Relaxed structures from a DFT study of SiHMe3 adsorbed on β-Si3N4(0001) with 6.0 OH and 6.0 NH per nm²

They can include metastable forms and reference structures, such as a clean host or a free molecule. Learned potentials proposed many of the starting structures, and made any amorphous part.

A slab (C3H46N60O9Si46), relaxed in r2SCAN+rVV10 with the first 60 atoms held:
164
Lattice="13.1581 0 0 -6.5791 11.3953 0 0 0 29" pbc="T T F"
H 10.907 0.976 5
H 6.859 1.361 5
H 1.971 1.461 5
H 4.328 4.775 5
H 0.28 5.159 5
H 8.55 5.26 5
H -2.251 8.573 5
H 6.859 8.957 5
H 1.971 9.058 5
H 4.546 1.866 5.36
H -0.657 2.727 5.36
H 9.268 3.005 5.359
H -2.033 5.664 5.36
H 5.922 6.525 5.36
H 2.689 6.803 5.359
H 4.546 9.463 5.36
H -0.657 10.323 5.36
H -3.89 10.602 5.359
N 8.772 0 6.197
Si 10.487 0.212 6.197
Si 7.731 1.379 6.197
Si 1.52 2.207 6.197
N -0.203 2.392 6.197
N 4.609 2.426 6.197
N 8.752 2.779 6.197
N 2.193 3.798 6.197
Si 3.908 4.011 6.197
Si 1.152 5.177 6.197
Si 8.099 6.006 6.197
N -1.97 6.225 6.197
N 6.376 6.191 6.197
N 2.173 6.577 6.197
N -4.386 7.597 6.197
Si -2.672 7.809 6.197
Si 7.731 8.975 6.197
Si 1.52 9.804 6.197
N -0.203 9.989 6.197
N 4.609 10.023 6.197
N -4.406 10.375 6.197
N 4.386 0 7.649
N 10.985 1.02 7.649
N 1.97 1.372 7.649
N 6.782 1.406 7.649
Si 5.059 1.591 7.649
Si -1.152 2.42 7.649
Si 9.251 3.586 7.649
N -2.193 3.799 7.649
N 4.406 4.818 7.649
N 0.203 5.205 7.649
N 8.549 5.171 7.649
Si -1.52 5.389 7.649
Si 5.427 6.218 7.649
Si 2.672 7.384 7.649
N 4.386 7.597 7.649
N -2.173 8.617 7.649
N 1.97 8.969 7.649
N 6.782 9.003 7.649
Si 5.059 9.188 7.649
Si -1.152 10.017 7.649
Si -3.908 11.183 7.649
N 8.773 -0.001 9.118
Si 10.493 0.197 9.099
Si 7.74 1.389 9.097
Si 1.503 2.209 9.099
N -0.223 2.398 9.101
N 4.615 2.41 9.102
N 8.764 2.792 9.101
N 2.192 3.797 9.118
Si 3.912 3.997 9.097
Si 1.16 5.188 9.097
Si 8.085 6.009 9.097
N -1.968 6.207 9.099
N 6.358 6.193 9.102
N 2.188 6.587 9.099
N -4.386 7.598 9.118
Si -2.666 7.796 9.097
Si 7.74 8.989 9.098
Si 1.506 9.806 9.097
N -0.22 9.996 9.099
N 4.613 10.004 9.101
N -4.391 10.389 9.101
N 10.996 0.993 10.55
N 1.941 1.376 10.55
N 6.799 1.419 10.547
N 4.408 4.797 10.547
N 0.215 5.226 10.546
N 8.53 5.179 10.547
N -2.161 8.596 10.546
N 1.946 8.969 10.546
Si 5.08 1.593 10.569
Si -1.167 2.405 10.566
Si 9.238 3.603 10.57
Si -1.506 5.385 10.562
Si 5.419 6.198 10.57
Si 2.668 7.399 10.562
N 6.8 9.026 10.55
Si 5.08 9.182 10.566
Si -1.163 10.006 10.562
Si -3.913 11.203 10.566
N 4.387 0.004 10.669
N 10.96 3.797 10.669
N 4.389 7.593 10.669
Si 10.472 0.22 12.017
Si 7.732 1.344 12.01
Si 1.534 2.216 12.017
N -0.171 2.414 11.973
N 4.574 2.462 11.97
N 8.738 2.73 11.969
Si 3.878 4.026 12.011
Si 1.144 5.159 12.013
Si 8.127 6.023 12.011
N -2.007 6.248 11.968
N 6.424 6.202 11.97
N 2.171 6.533 11.968
Si -2.684 7.825 12.013
Si 7.731 8.958 12.017
Si 1.54 9.806 12.013
N -0.164 10.009 11.968
N 4.574 10.04 11.973
N -4.403 10.335 11.973
N 2.182 3.799 12.134
N -4.38 7.605 12.135
N 2.198 11.385 12.134
H -0.475 3.128 12.635
H -2.477 5.629 12.629
H 2.942 6.435 12.629
H 4.109 9.42 12.636
H -3.632 10.241 12.634
H -0.465 10.725 12.629
H 4.151 1.841 12.659
H 9.486 2.676 12.66
H 6.096 6.874 12.662
H -0.563 5.759 13.241
H 1.873 8.028 13.241
H -1.311 9.002 13.242
H 1.875 0.445 13.256
O 10.919 1.087 13.325
O 6.755 1.244 13.318
O 2.062 1.395 13.325
H 11.835 1.401 13.256
O 4.28 4.92 13.32
O 0.165 5.12 13.318
O 8.7 5.228 13.319
O -2.228 8.692 13.319
O 6.758 8.913 13.326
O 2.062 8.977 13.318
H 6.029 9.55 13.258
H 6.114 1.968 13.36
H 8.391 4.311 13.364
H 5.229 5.107 13.367
H 6.574 3.793 14.114
Si 6.578 3.792 15.613
H 8.504 2.235 15.708
H 4.266 2.907 15.732
H 6.965 6.238 15.721
H 5.45 1.595 15.848
H 9.046 3.916 15.837
H 5.238 5.866 15.854
C 8.271 3.21 16.143
C 5.231 2.62 16.156
C 6.238 5.546 16.154
H 5.129 2.621 17.244
H 8.327 3.109 17.23
H 6.301 5.637 17.241
